Relaxed structures from a DFT study of Cl on C's site in B4C (Cm)

They can include metastable forms and reference structures, such as a clean host or a free molecule. Learned potentials proposed many of the starting structures, and made any amorphous part.

A periodic cell (B96C23Cl, charge +3), relaxed in r2SCAN:
120
Lattice="-4.8622 0 8.8409 -8.7521 -5.594 -0.0004 8.7521 -5.594 0.0004" pbc="T T T"
C -2.677 -8.383 0.006
B -0.034 -5.598 0.006
B -4.403 -2.81 0.014
B 4.349 -2.794 0.016
B 0.826 -9.751 0.507
B 0.838 -7.036 0.527
B 5.213 -6.951 0.537
B -3.527 -4.244 0.54
B 0.845 -4.163 0.523
B 5.211 -4.228 0.546
B 0.823 -1.446 0.499
B -3.544 -6.946 0.56
B -6.416 -6.509 1.301
B 2.353 -6.499 1.34
B -6.412 -4.697 1.303
B 2.359 -4.698 1.34
B -2.03 -1.894 1.331
B -0.63 -10.275 1.418
B -2.039 -9.278 1.359
B -2.04 -7.475 1.383
B 3.771 -7.482 1.42
B -0.606 -6.499 1.446
B -0.595 -4.684 1.442
B -4.985 -3.713 1.445
B -2.008 -3.691 1.362
B 3.769 -3.702 1.445
B -0.626 -0.912 1.418
B -4.992 -7.475 1.451
B 0.878 -9.745 2.245
B 0.88 -1.459 2.241
B 0.92 -7.016 2.267
B 5.291 -6.965 2.289
B -3.509 -6.944 2.334
B -3.447 -4.219 2.299
B 0.928 -4.178 2.268
B 5.283 -4.216 2.289
B -7.096 -5.605 2.621
B -2.602 -8.384 2.816
B 1.806 -5.597 2.786
B -2.558 -2.779 2.804
B -4.394 -8.391 2.925
B -8.816 -5.599 2.885
B 0.025 -5.599 2.905
B -4.41 -2.783 2.896
C 1.036 -8.395 3.088
C -3.331 -5.602 3.145
C 5.43 -5.596 3.107
C 1.07 -2.804 3.091
B -0.316 -8.404 3.546
B -0.276 -2.791 3.544
B 4.086 -5.575 3.572
Cl -5.977 -5.636 4.02
C -1.636 -8.412 4.092
C 2.744 -5.592 4.082
B -3.538 -4.561 4.124
C -1.6 -2.788 4.09
C -5.089 -8.432 4.416
B 1.861 -8.353 4.418
B -2.324 -5.689 4.411
C -9.478 -5.598 4.398
C -0.65 -5.592 4.412
B 6.297 -5.6 4.424
B 1.889 -2.848 4.432
C -5.133 -2.74 4.378
B 2.778 -6.926 4.949
B -1.476 -4.148 4.942
B -1.582 -9.765 4.955
B -5.941 -7.144 5.043
B -1.545 -7.097 4.977
B 2.797 -4.255 4.96
B -6 -4.094 5.006
B -1.567 -1.433 4.956
B -4.465 -3.673 5.678
B -4.44 -9.32 5.786
B -4.42 -7.526 5.789
B -8.817 -6.498 5.78
B -0.058 -6.498 5.789
B -8.83 -4.702 5.776
B -2.955 -4.73 5.811
B -0.031 -4.713 5.801
B -4.44 -1.877 5.756
B -3.021 -10.292 5.859
B -7.418 -7.514 5.888
B 1.352 -7.475 5.874
B -2.995 -6.55 5.867
B -7.431 -3.689 5.88
B 1.361 -3.724 5.887
B -3.013 -0.911 5.852
B -1.511 -9.773 6.705
B -5.886 -6.99 6.738
B -1.498 -7.036 6.72
B 2.877 -6.972 6.697
B -5.882 -4.235 6.708
B -1.495 -4.157 6.693
B 2.87 -4.235 6.711
B -1.504 -1.426 6.703
B -5.002 -8.408 7.232
B -9.384 -5.597 7.228
B -0.637 -5.594 7.232
B -4.981 -2.804 7.208
B -11.185 -5.602 7.322
B -2.432 -5.616 7.344
B -6.794 -2.807 7.342
B -6.808 -8.407 7.361
C -1.376 -8.403 7.535
C -5.766 -5.599 7.513
C 2.978 -5.612 7.521
C -1.376 -2.799 7.523
B -2.719 -8.407 8.016
B -7.106 -5.615 8.026
B 1.639 -5.582 8.02
B -2.708 -2.787 8.025
C -4.063 -8.392 8.51
C -8.444 -5.595 8.53
C 0.298 -5.587 8.524
C -4.06 -2.809 8.493
C -11.928 -5.597 8.793
C -3.166 -5.598 8.815
B 3.845 -5.599 8.833
C -7.523 -2.808 8.837

A periodic cell (B96C23Cl, charge +1), relaxed in r2SCAN:
120
Lattice="-4.8622 0 8.8409 -8.7521 -5.594 -0.0004 8.7521 -5.594 0.0004" pbc="T T T"
B 0.843 -9.752 0.498
B 0.886 -7.047 0.483
B 5.217 -6.952 0.513
B -3.52 -6.945 0.527
B -3.517 -4.233 0.52
B 0.868 -4.167 0.51
B 5.22 -4.231 0.512
B 0.844 -1.443 0.507
B -2.024 -9.292 1.329
B -2.006 -7.495 1.329
B -6.397 -6.508 1.305
B 2.41 -6.507 1.29
B -6.397 -4.693 1.296
B 2.396 -4.695 1.319
B -2.008 -3.7 1.328
B -2.023 -1.896 1.327
B -0.606 -10.276 1.409
B -4.961 -7.464 1.432
B 3.797 -7.496 1.415
B -0.547 -6.526 1.395
B -0.56 -4.702 1.405
B -4.964 -3.717 1.433
B 3.792 -3.689 1.421
B -0.608 -0.907 1.413
B 0.9 -9.749 2.246
B 1.006 -7.054 2.203
B 5.298 -6.967 2.261
B -3.445 -6.93 2.292
B -3.445 -4.236 2.268
B 0.95 -4.2 2.252
B 5.301 -4.21 2.261
B 0.891 -1.457 2.251
B -7.047 -5.601 2.641
B 1.89 -5.618 2.727
B -2.577 -8.384 2.774
B 0.164 -5.686 2.844
B -2.582 -2.787 2.765
B -4.367 -8.371 2.894
B -8.791 -5.596 2.884
B -4.37 -2.811 2.898
C -3.137 -5.57 3.03
C 1.048 -8.397 3.083
C 5.439 -5.589 3.078
C 1.011 -2.821 3.091
B -0.305 -8.344 3.569
B 4.102 -5.596 3.555
B -0.335 -2.848 3.603
B -1.766 -5.497 3.78
Cl -5.773 -5.58 3.967
C -1.645 -8.375 4.083
C 2.767 -5.604 4.07
C -1.683 -2.803 4.094
C -0.395 -5.831 4.315
C -5.087 -8.429 4.391
B 1.892 -8.354 4.417
C -9.486 -5.59 4.382
B 6.29 -5.593 4.408
C -5.088 -2.759 4.412
B 1.885 -2.839 4.402
B -3.076 -5.411 4.596
B -1.595 -9.742 4.934
B -1.618 -6.986 4.91
B 2.791 -6.941 4.948
B 2.782 -4.257 4.932
B -1.59 -1.432 4.937
B -5.929 -7.121 5.004
B -1.832 -4.153 4.966
B -5.931 -4.063 5.028
B -0.111 -4.712 5.715
B -3.03 -10.284 5.844
B -4.463 -9.326 5.769
B -7.417 -7.49 5.844
B -4.439 -7.546 5.798
B -8.832 -6.49 5.752
B -0.032 -6.501 5.753
B -8.837 -4.693 5.751
B 1.316 -3.716 5.842
B -4.46 -1.874 5.79
B 1.353 -7.475 5.878
B -3.08 -6.502 5.92
B -7.424 -3.691 5.861
B -4.49 -3.647 5.888
B -3.027 -0.901 5.855
B -3.184 -4.653 6.047
B -1.514 -9.759 6.683
B -5.894 -6.979 6.712
B -1.518 -7.005 6.658
B 2.846 -6.951 6.707
B -5.922 -4.203 6.743
B -1.52 -4.171 6.652
B 2.837 -4.231 6.687
B -1.508 -1.421 6.685
B -5.03 -8.417 7.217
B -9.387 -5.589 7.203
B -0.652 -5.598 7.187
B -6.827 -8.401 7.322
B -11.182 -5.593 7.311
B -2.444 -5.584 7.348
B -6.829 -2.78 7.343
B -5.051 -2.759 7.259
C -1.369 -8.379 7.497
C -5.761 -5.6 7.518
C 2.969 -5.586 7.526
C -1.375 -2.801 7.497
B -2.715 -8.394 7.956
B -7.099 -5.599 8.027
B 1.622 -5.586 7.993
B -2.723 -2.807 7.97
C -4.052 -8.409 8.47
C -8.445 -5.589 8.492
C 0.283 -5.59 8.488
C -4.057 -2.794 8.5
C -7.534 -8.39 8.806
B -0.507 -8.396 8.829
C -11.913 -5.598 8.791
B -4.859 -5.604 8.824
C -3.113 -5.6 8.809
B 3.859 -5.596 8.826
C -7.537 -2.784 8.812
B -0.508 -2.79 8.83

A periodic cell (B96C23Cl, charge +3), relaxed in HSE06:
120
Lattice="-4.8622 0 8.8409 -8.7521 -5.594 -0.0004 8.7521 -5.594 0.0004" pbc="T T T"
B -4.376 -8.38 0.004
B 0.834 -9.753 0.476
B 0.864 -7.034 0.508
B 5.234 -6.969 0.521
B -3.521 -4.257 0.539
B 0.864 -4.169 0.508
B 5.235 -4.227 0.527
B 0.835 -1.45 0.472
B -3.524 -6.936 0.552
B -2.027 -9.271 1.338
B -6.405 -6.511 1.272
B 2.379 -6.503 1.321
B -6.404 -4.696 1.271
B 2.379 -4.699 1.32
B -2.026 -1.928 1.33
B -0.623 -10.276 1.387
B -4.97 -7.472 1.435
B -2.025 -7.467 1.37
B 3.793 -7.493 1.413
B -0.578 -6.503 1.431
B -0.577 -4.693 1.427
B -4.968 -3.723 1.429
B -2.021 -3.729 1.362
B 3.792 -3.701 1.423
B -0.622 -0.924 1.388
B 0.883 -9.742 2.212
B 0.949 -7.02 2.247
B 0.949 -4.18 2.248
B 0.884 -1.465 2.21
B 5.306 -6.978 2.263
B -3.486 -6.936 2.34
B -3.476 -4.247 2.319
B 5.305 -4.216 2.268
B -7.108 -5.605 2.567
B -2.585 -8.38 2.796
B -8.818 -5.602 2.85
B 1.839 -5.6 2.764
B -2.583 -2.813 2.79
B -4.375 -8.388 2.895
B 0.069 -5.599 2.884
B -4.377 -2.806 2.88
C 1.063 -8.399 3.068
C 5.458 -5.599 3.075
C 1.065 -2.805 3.07
C -3.365 -5.581 3.21
B -0.292 -8.411 3.519
B 4.113 -5.597 3.535
B -0.292 -2.792 3.519
Cl -6.061 -5.609 3.999
C -1.612 -8.407 4.071
C 2.776 -5.6 4.065
C -1.613 -2.8 4.071
B -2.181 -5.618 4.296
C -5.087 -8.427 4.379
B 1.893 -8.35 4.399
C -9.464 -5.602 4.374
C -0.584 -5.593 4.404
B 6.316 -5.604 4.396
B 1.894 -2.856 4.404
C -5.092 -2.768 4.363
B -3.8 -5.465 4.659
B -1.559 -9.768 4.928
B -1.479 -7.08 4.939
B 2.814 -6.948 4.925
B 2.819 -4.255 4.931
B -1.462 -4.128 4.94
B -1.555 -1.438 4.927
B -5.967 -7.132 5.001
B -5.974 -4.083 4.991
B -4.414 -9.303 5.744
B -4.442 -7.494 5.712
B -4.452 -3.728 5.682
B -4.411 -1.906 5.728
B -2.999 -10.289 5.827
B -8.811 -6.502 5.755
B -2.937 -6.497 5.827
B -0.018 -6.508 5.776
B -8.813 -4.707 5.751
B -0.008 -4.7 5.78
B -2.996 -0.915 5.827
B -7.412 -7.521 5.87
B 1.387 -7.48 5.862
B -2.897 -4.696 5.86
B -7.414 -3.684 5.866
B 1.39 -3.724 5.869
B -1.492 -9.777 6.677
B -5.883 -6.979 6.711
B -1.456 -7.039 6.698
B -5.886 -4.23 6.707
B -1.438 -4.155 6.704
B 2.907 -4.225 6.681
B -5.841 -1.39 6.676
B -1.491 -1.424 6.678
B -4.97 -8.384 7.199
B -9.37 -5.6 7.203
B -0.597 -5.599 7.227
B -4.967 -2.827 7.194
B -6.786 -8.401 7.341
B -11.173 -5.601 7.295
B -2.383 -5.601 7.344
B -6.786 -2.804 7.334
C -1.357 -8.405 7.503
C -5.752 -5.602 7.5
C 3.013 -5.606 7.48
C -1.351 -2.79 7.513
B -2.691 -8.417 8.013
B -7.096 -5.604 8.02
B 1.679 -5.595 8.007
B -2.686 -2.781 8.018
C -4.044 -8.386 8.482
C -8.439 -5.599 8.503
C 0.338 -5.594 8.512
C -4.043 -2.818 8.476
C -7.52 -8.377 8.832
C -11.916 -5.599 8.769
B -4.875 -5.602 8.831
C -3.142 -5.599 8.805
B 3.861 -5.602 8.805
B -9.241 -2.816 8.835
C -7.52 -2.818 8.823

A periodic cell (B96C23Cl, charge +2, net moment 1 μB), relaxed in HSE06:
120
Lattice="-4.8622 0 8.8409 -8.7521 -5.594 -0.0004 8.7521 -5.594 0.0004" pbc="T T T"
B 0.838 -9.749 0.503
B -3.525 -6.954 0.517
B 0.868 -7.032 0.509
B 5.216 -6.956 0.517
B -3.527 -4.236 0.521
B 0.868 -4.152 0.502
B 5.219 -4.233 0.516
B 0.842 -1.436 0.499
B -2.029 -9.295 1.33
B -2.021 -7.5 1.326
B -6.401 -6.501 1.295
B 2.38 -6.497 1.323
B -6.403 -4.688 1.295
B 2.382 -4.69 1.317
B -2.024 -3.692 1.33
B -2.03 -1.898 1.329
B -0.61 -10.279 1.41
B -4.969 -7.473 1.427
B 3.787 -7.491 1.421
B -0.573 -6.51 1.409
B -0.571 -4.667 1.402
B -4.971 -3.712 1.429
B 3.79 -3.695 1.423
B -0.609 -0.91 1.412
B 0.894 -9.741 2.245
B 0.952 -7.016 2.249
B 0.957 -4.158 2.239
B 0.899 -1.446 2.242
B -3.459 -6.96 2.268
B 5.296 -6.97 2.265
B -3.466 -4.23 2.276
B 5.297 -4.219 2.263
B -7.052 -5.593 2.635
B -2.582 -8.395 2.771
B 1.861 -5.589 2.753
B -2.585 -2.796 2.775
B -4.372 -8.382 2.899
B -8.791 -5.594 2.883
B 0.108 -5.576 2.855
B -4.374 -2.806 2.899
C -3.191 -5.595 3.02
C 1.041 -8.386 3.089
C 5.44 -5.594 3.083
C 1.049 -2.798 3.087
B -0.31 -8.383 3.572
B -1.775 -5.619 3.623
B 4.099 -5.593 3.556
B -0.305 -2.798 3.563
Cl -5.812 -5.59 3.976
C -1.652 -8.37 4.081
C 2.759 -5.591 4.073
C -1.644 -2.815 4.079
C -5.086 -8.425 4.406
B 1.896 -8.353 4.413
C -9.483 -5.592 4.384
B 6.297 -5.594 4.407
C -0.48 -5.53 4.39
C -5.086 -2.757 4.403
B 1.898 -2.834 4.414
B -3.096 -5.672 4.553
B -1.586 -9.748 4.937
B -1.684 -7.001 4.922
B 2.791 -6.936 4.942
B -1.627 -4.188 4.919
B 2.797 -4.248 4.943
B -1.585 -1.441 4.934
B -5.934 -7.117 5.017
B -5.926 -4.067 5.014
B -3.02 -10.283 5.846
B -4.453 -9.318 5.779
B -4.46 -7.542 5.825
B -8.831 -6.493 5.752
B -0.076 -6.494 5.774
B -8.829 -4.698 5.75
B -0.051 -4.689 5.774
B -4.444 -3.648 5.81
B -4.454 -1.868 5.773
B -3.021 -0.9 5.846
B -7.416 -7.495 5.858
B 1.343 -7.474 5.857
B -3.071 -4.672 5.936
B -7.413 -3.691 5.857
B 1.355 -3.71 5.867
B -3.104 -6.519 5.983
B -1.506 -9.764 6.683
B -5.9 -6.981 6.728
B -1.513 -7.013 6.669
B 2.852 -6.955 6.695
B -5.891 -4.206 6.722
B -1.517 -4.174 6.67
B 2.856 -4.231 6.697
B -1.507 -1.423 6.68
B -5.027 -8.415 7.235
B -9.383 -5.593 7.202
B -0.636 -5.591 7.204
B -5.022 -2.77 7.227
B -6.818 -8.404 7.336
B -11.179 -5.594 7.31
B -6.818 -2.785 7.334
B -2.44 -5.595 7.353
C -1.376 -8.383 7.497
C -5.756 -5.592 7.514
C 2.978 -5.593 7.521
C -1.372 -2.802 7.496
B -2.719 -8.402 7.981
B -7.101 -5.59 8.015
B 1.634 -5.593 8.003
B -2.716 -2.781 7.976
C -4.06 -8.394 8.495
C -8.446 -5.593 8.494
C 0.291 -5.593 8.498
C -4.056 -2.789 8.488
C -7.538 -8.395 8.813
B -0.509 -8.394 8.83
C -11.918 -5.591 8.791
B -4.871 -5.593 8.831
C -3.136 -5.593 8.819
B 3.86 -5.595 8.826
C -7.538 -2.792 8.814
B -0.507 -2.797 8.829

A periodic cell (B96C23Cl, charge +1), relaxed in HSE06:
120
Lattice="-4.8622 0 8.8409 -8.7521 -5.594 -0.0004 8.7521 -5.594 0.0004" pbc="T T T"
B 0.841 -9.746 0.508
B -3.517 -6.957 0.521
B 0.87 -7.021 0.511
B 5.217 -6.959 0.511
B -3.52 -4.241 0.527
B 5.223 -4.235 0.51
B 0.886 -4.144 0.484
B 0.847 -1.435 0.497
B -2.025 -9.295 1.327
B -2.009 -7.494 1.33
B -6.399 -6.498 1.299
B 2.393 -6.494 1.32
B -6.402 -4.683 1.301
B 2.409 -4.686 1.288
B -2.011 -3.696 1.331
B -2.027 -1.901 1.326
B -0.607 -10.279 1.41
B -4.961 -7.47 1.43
B 3.792 -7.497 1.418
B -0.558 -6.482 1.414
B -0.546 -4.659 1.395
B -4.961 -3.719 1.432
B 3.802 -3.693 1.414
B -0.604 -0.911 1.411
B 1.007 -4.134 2.204
B 0.902 -1.441 2.246
B 0.889 -9.733 2.251
B -3.444 -6.952 2.272
B 0.954 -6.988 2.252
B 5.301 -6.976 2.26
B -3.448 -4.255 2.29
B 5.3 -4.22 2.258
B -7.048 -5.588 2.642
B 1.891 -5.568 2.728
B -2.581 -8.402 2.766
B 0.167 -5.503 2.845
B -2.578 -2.803 2.773
B -4.369 -8.379 2.9
B -8.791 -5.593 2.885
B -4.366 -2.814 2.895
C -3.14 -5.61 3.031
C 1.015 -8.37 3.092
C 5.443 -5.598 3.077
C 1.053 -2.793 3.082
B -0.334 -8.338 3.604
B 4.104 -5.591 3.553
B -0.302 -2.854 3.569
B -1.767 -5.7 3.774
Cl -5.79 -5.597 3.976
C -1.684 -8.386 4.095
C 2.767 -5.582 4.071
C -1.645 -2.812 4.082
C -0.401 -5.355 4.316
C -5.09 -8.426 4.417
B 1.888 -8.351 4.405
C -9.488 -5.597 4.385
B 6.292 -5.6 4.408
C -5.09 -2.756 4.396
B 1.895 -2.836 4.417
B -3.073 -5.788 4.592
B -1.592 -9.759 4.937
B 2.781 -6.932 4.933
B -1.619 -4.204 4.908
B 2.795 -4.245 4.948
B -1.591 -1.446 4.932
B -5.938 -7.123 5.029
B -1.834 -7.034 4.959
B -5.926 -4.066 5.006
B -0.116 -6.475 5.71
B -8.834 -4.702 5.749
B -0.032 -4.688 5.745
B -4.462 -9.316 5.793
B 1.317 -7.468 5.838
B -8.839 -6.497 5.751
B -7.417 -3.692 5.848
B -4.439 -3.647 5.801
B -4.465 -1.867 5.767
B -3.027 -0.902 5.847
B -3.026 -10.286 5.852
B -7.424 -7.497 5.861
B -4.493 -7.547 5.882
B -3.074 -4.688 5.917
B 1.355 -3.711 5.88
B -3.184 -6.537 6.05
B -1.52 -7.014 6.649
B -1.509 -9.766 6.685
B -5.923 -6.986 6.743
B 2.838 -6.954 6.687
B -5.892 -4.206 6.714
B -1.516 -4.183 6.659
B 2.846 -4.234 6.706
B -1.511 -1.427 6.681
B -9.386 -5.596 7.202
B -0.65 -5.589 7.187
B -5.029 -2.768 7.217
B -6.83 -8.411 7.344
B -5.053 -8.426 7.259
B -11.181 -5.595 7.312
B -6.826 -2.785 7.324
B -2.44 -5.605 7.35
C -1.376 -8.384 7.495
C -5.757 -5.588 7.518
C 2.972 -5.6 7.526
C -1.363 -2.807 7.495
B -2.73 -8.374 7.959
B -7.098 -5.588 8.028
B 1.621 -5.597 7.99
B -2.712 -2.792 7.952
C -4.062 -8.393 8.502
C -8.446 -5.596 8.493
C 0.281 -5.595 8.488
C -4.052 -2.778 8.471
C -7.537 -8.4 8.816
B -0.509 -8.4 8.829
C -11.916 -5.588 8.794
B -4.857 -5.587 8.826
C -3.116 -5.589 8.813
B 3.86 -5.595 8.827
C -7.538 -2.794 8.81
B -0.502 -2.796 8.828

A periodic cell (B96C23Cl, net moment 1 μB), relaxed in HSE06:
120
Lattice="-4.8622 0 8.8409 -8.7521 -5.594 -0.0004 8.7521 -5.594 0.0004" pbc="T T T"
B -4.395 -8.376 0.001
B 0.906 -7.039 0.445
B 0.84 -9.751 0.512
B 5.22 -6.955 0.512
B -3.509 -6.948 0.536
B -3.516 -4.233 0.53
B 0.862 -4.16 0.507
B 5.215 -4.232 0.513
B 0.842 -1.442 0.513
B -2.028 -9.305 1.335
B -2 -7.517 1.322
B -0.538 -6.553 1.326
B -6.403 -6.507 1.315
B 2.399 -6.492 1.293
B -6.411 -4.689 1.311
B 2.374 -4.684 1.325
B -2.016 -3.688 1.325
B -2.025 -1.891 1.33
B -0.606 -10.281 1.419
B -4.951 -7.456 1.446
B 3.797 -7.493 1.419
B -0.583 -4.7 1.382
B -4.961 -3.723 1.441
B 3.789 -3.684 1.43
B -0.606 -0.907 1.418
B 1.011 -7.079 2.159
B 0.878 -9.732 2.274
B 5.295 -6.966 2.262
B -3.411 -6.936 2.298
B -3.421 -4.24 2.285
B 0.93 -4.192 2.254
B 5.295 -4.214 2.264
B 0.882 -1.458 2.262
B -7.055 -5.596 2.647
B 1.832 -5.612 2.741
B -2.559 -8.404 2.791
B 0.069 -5.693 2.754
B -2.581 -2.78 2.776
B -4.357 -8.369 2.899
B -8.799 -5.588 2.896
B -4.368 -2.809 2.901
C -3.054 -5.58 3.033
C 0.997 -8.386 3.069
C 5.423 -5.593 3.091
C 0.995 -2.823 3.104
B 4.079 -5.595 3.554
B -0.317 -7.924 3.684
B -1.573 -5.516 3.703
B -0.346 -2.887 3.657
Cl -5.772 -5.578 3.972
C -1.687 -8.438 4.114
C -0.402 -6.432 4.148
C 2.737 -5.598 4.067
C -1.699 -2.762 4.103
C -5.089 -8.424 4.399
B 1.864 -8.341 4.391
C -9.497 -5.586 4.395
B 6.278 -5.595 4.426
B 1.886 -2.835 4.408
C -5.09 -2.747 4.41
B -2.926 -5.483 4.576
B -1.606 -9.758 4.929
B -1.77 -7.045 4.907
B 2.781 -6.942 4.946
B -1.685 -4.168 4.934
B 2.775 -4.249 4.937
B -1.604 -1.421 4.948
B -5.928 -7.114 5.005
B -5.938 -4.045 5.012
B -0.017 -6.446 5.724
B -8.844 -4.692 5.75
B -4.466 -9.32 5.77
B -7.415 -7.48 5.85
B -4.446 -7.535 5.809
B -8.842 -6.484 5.756
B -0.121 -4.615 5.811
B -4.472 -3.629 5.845
B -4.465 -1.861 5.789
B -3.031 -10.286 5.859
B 1.346 -7.471 5.898
B -3.091 -6.481 5.939
B -7.428 -3.683 5.853
B 1.324 -3.691 5.867
B -3.031 -0.894 5.871
B -3.126 -4.616 5.969
B -1.513 -9.758 6.686
B -5.895 -6.976 6.713
B -1.509 -6.997 6.662
B 2.846 -6.951 6.705
B -5.909 -4.193 6.72
B 2.841 -4.226 6.69
B -1.528 -4.142 6.688
B -1.514 -1.41 6.695
B -5.029 -8.414 7.218
B -9.388 -5.585 7.208
B -0.654 -5.574 7.179
B -5.041 -2.762 7.244
B -6.821 -8.393 7.331
B -11.184 -5.587 7.325
B -2.442 -5.564 7.338
B -6.821 -2.783 7.34
C -1.357 -8.375 7.503
C -5.755 -5.586 7.493
C 2.973 -5.585 7.529
C -1.377 -2.769 7.526
B -2.708 -8.4 7.936
B -7.093 -5.588 8.013
B 1.621 -5.593 7.99
B -2.726 -2.806 7.973
C -4.044 -8.418 8.46
C -8.436 -5.59 8.497
C 0.281 -5.596 8.487
C -4.065 -2.793 8.498
C -7.539 -8.396 8.814
B -0.505 -8.398 8.835
C -11.916 -5.596 8.806
B -4.857 -5.603 8.797
C -3.125 -5.579 8.798
B 3.86 -5.594 8.836
C -7.536 -2.784 8.818

A periodic cell (B96C23Cl, charge -1, net moment 2 μB), relaxed in HSE06:
120
Lattice="-4.8622 0 8.8409 -8.7521 -5.594 -0.0004 8.7521 -5.594 0.0004" pbc="T T T"
B -4.388 -8.367 0.008
B 8.721 -5.605 0.007
B 0.915 -7.047 0.438
B 0.836 -9.76 0.523
B -3.502 -6.942 0.542
B 5.216 -6.95 0.508
B -3.509 -4.227 0.535
B 0.879 -4.169 0.485
B 5.224 -4.225 0.514
B 0.83 -1.461 0.536
B -2.022 -9.301 1.339
B -1.988 -7.513 1.322
B -6.421 -6.533 1.343
B -0.526 -6.55 1.315
B 2.406 -6.497 1.27
B -6.421 -4.706 1.325
B -0.561 -4.702 1.35
B 2.386 -4.685 1.314
B -2.007 -3.676 1.326
B -2.032 -1.889 1.334
B -0.609 -10.287 1.426
B 3.795 -7.492 1.408
B -4.967 -3.725 1.441
B 3.798 -3.68 1.431
B -0.617 -0.915 1.43
B -4.945 -7.452 1.458
B 1.027 -7.082 2.146
B 0.956 -4.2 2.226
B 0.867 -9.741 2.287
B 5.286 -6.96 2.26
B -3.385 -6.919 2.302
B -3.426 -4.223 2.287
B 5.301 -4.206 2.267
B 0.823 -1.514 2.315
B 0.075 -5.693 2.74
B -7.078 -5.623 2.661
B 1.836 -5.623 2.722
B -2.551 -8.396 2.798
B -2.59 -2.762 2.796
B -4.35 -8.362 2.901
B -8.814 -5.604 2.911
B -4.375 -2.801 2.891
C -3.034 -5.554 3.031
C 0.987 -8.381 3.07
C 5.42 -5.584 3.096
C 0.886 -2.902 3.147
B 4.073 -5.59 3.55
B -1.495 -5.308 3.615
B -0.331 -7.889 3.683
B -0.478 -3.319 3.779
Cl -5.774 -5.583 3.973
C -1.68 -8.443 4.121
C -0.426 -6.395 4.138
C 2.733 -5.598 4.062
C -1.757 -2.698 4.131
C -5.095 -8.425 4.393
B 1.859 -8.338 4.387
C -9.504 -5.585 4.407
B 6.269 -5.582 4.44
B 1.846 -2.853 4.4
C -5.093 -2.744 4.403
B -2.861 -5.519 4.546
B -1.606 -9.758 4.936
B -1.741 -7.06 4.913
B 2.78 -6.941 4.942
B 2.772 -4.245 4.936
B -1.682 -4.101 4.929
B -1.614 -1.401 4.95
B -5.937 -7.128 4.997
B -5.936 -4.043 5.005
B -0.024 -6.433 5.702
B -4.466 -9.315 5.77
B -7.418 -7.479 5.849
B -4.443 -7.531 5.801
B -8.847 -6.481 5.76
B -8.846 -4.69 5.756
B -0.107 -4.571 5.803
B -4.46 -3.63 5.829
B -4.463 -1.857 5.784
B -3.032 -10.275 5.87
B 1.342 -7.465 5.89
B -3.076 -6.485 5.904
B -3.102 -4.618 5.95
B -7.428 -3.68 5.85
B 1.337 -3.683 5.887
B -3.035 -0.878 5.882
B -1.512 -9.753 6.693
B -5.894 -6.977 6.705
B -1.5 -6.992 6.659
B 2.847 -6.951 6.7
B -5.904 -4.192 6.71
B 2.85 -4.223 6.694
B -1.541 -4.132 6.698
B -1.518 -1.401 6.7
B -5.021 -8.412 7.216
B -9.388 -5.581 7.215
B -0.642 -5.553 7.161
B -5.037 -2.763 7.234
B -6.81 -8.388 7.336
B -11.187 -5.584 7.339
B -2.421 -5.573 7.323
B -6.821 -2.78 7.335
C -1.353 -8.369 7.503
C -5.751 -5.586 7.481
C 2.978 -5.587 7.533
C -1.373 -2.758 7.539
B -2.701 -8.4 7.939
B -7.084 -5.585 8.014
B 1.623 -5.588 7.985
B -2.725 -2.803 7.969
C -4.038 -8.43 8.46
C -8.427 -5.585 8.5
C 0.284 -5.585 8.481
C -4.065 -2.793 8.489
C -7.531 -8.391 8.818
B -0.505 -8.395 8.834
C -11.922 -5.607 8.824
B -4.841 -5.603 8.778
C -3.104 -5.593 8.777
C -7.537 -2.777 8.816
